Relaxed structures from a DFT study of the aqueous cleavage of the Si-O bond of Si(OH)3-OSi(OH)3 (a cluster model of SiO2) by water (helped by NH3); 3 further explicit waters

They can include metastable forms and fragments. Learned potentials proposed many of the starting structures.

The reactants' complex (17 H, 1 N, 11 O and 2 Si atoms, singlet), relaxed in B3LYP-D4 in a continuum of water:
31
pbc="F F F"
O -1.336 -0.954 1.997
Si -1.46 -2.038 0.78
O -0.578 -3.363 1.13
O -3.034 -2.474 0.663
O -0.964 -1.37 -0.622
Si 0.055 -0.344 -1.393
O 0.125 1.104 -0.743
O -0.448 -0.189 -2.958
O 1.502 -1.165 -1.358
O 2.023 -2.648 0.971
N -0.171 3.295 -2.157
O -1.588 1.578 1.226
O 1.432 -0.585 2.716
O 2.025 1.553 1.071
H -1.515 0.005 1.771
H 0.409 -3.231 1.09
H -3.29 -3.109 -0.023
H 1.967 -2.172 0.113
H -0.506 -0.99 -3.499
H 2.277 -0.715 -1.726
H 1.942 -1.926 1.643
H -1.167 3.485 -2.308
H -0.048 2.38 -1.579
H 0.288 3.201 -3.069
H 0.245 4.089 -1.658
H -2.456 1.785 0.849
H -0.976 1.462 0.441
H 0.467 -0.697 2.595
H 1.653 0.213 2.174
H 1.319 1.419 0.376
H 1.812 2.402 1.487

The products' complex (17 H, 1 N, 11 O and 2 Si atoms, singlet), relaxed in B3LYP-D4 in a continuum of water:
31
pbc="F F F"
O -2.221 2.265 -3.078
Si -1.203 1.772 -1.871
O -1.126 2.994 -0.725
O 0.23 1.685 -2.673
O -1.615 0.445 -1.105
Si 0.188 0.794 1.936
O 1.591 0.167 1.357
O -1.123 0.018 1.349
O 0.25 0.591 3.563
O -0.744 -2.7 1.145
N -0.11 -1.735 -1.542
O 2.087 0.17 -1.343
O 0.164 2.382 1.567
O 1.913 -2.467 1.711
H -3.143 2.429 -2.833
H -0.891 3.88 -1.04
H 0.952 1.19 -2.216
H 1.765 -0.801 1.529
H -1.365 0.21 0.36
H -0.52 0.854 4.089
H -1.408 -3.274 1.554
H -1.024 -1.77 1.325
H 0.854 -1.364 -1.564
H -0.301 -2.268 -2.394
H -0.769 -0.898 -1.453
H 1.991 0.248 -0.363
H 3.031 0.278 -1.53
H -0.305 2.664 0.741
H -0.242 -2.335 -0.711
H 2.129 -2.715 2.623
H 0.963 -2.712 1.592

An intermediate (17 H, 1 N, 11 O and 2 Si atoms, singlet), relaxed in B3LYP-D4 in a continuum of water:
31
pbc="F F F"
O -2.197 0.659 -2.263
Si -1.153 -0.207 -1.338
O -0.106 -0.964 -2.345
O -2.025 -1.332 -0.531
O -0.362 0.766 -0.322
Si 0.397 0.917 1.169
O 1.904 0.32 0.412
O 1.171 2.378 1.493
O 0.45 -0.392 2.246
O -1.114 1.444 1.969
N 2.14 1.151 -2.154
O -3.069 -0.386 1.734
O 1.774 -2.129 -0.802
O -0.169 -2.877 1.089
H -1.855 1.419 -2.756
H 0.608 -1.487 -1.884
H -2.506 -1.016 0.287
H 2.682 0.397 0.982
H 0.638 2.985 2.025
H -0.24 -0.342 2.924
H -1.515 2.219 1.553
H 1.506 0.51 -2.652
H 2.131 0.885 -1.122
H 3.085 1.068 -2.542
H 1.81 2.114 -2.274
H -3.914 0.077 1.636
H -2.388 0.33 1.882
H 1.932 -1.273 -0.328
H 1.187 -2.611 -0.178
H 0.092 -2.063 1.577
H -0.893 -2.561 0.513
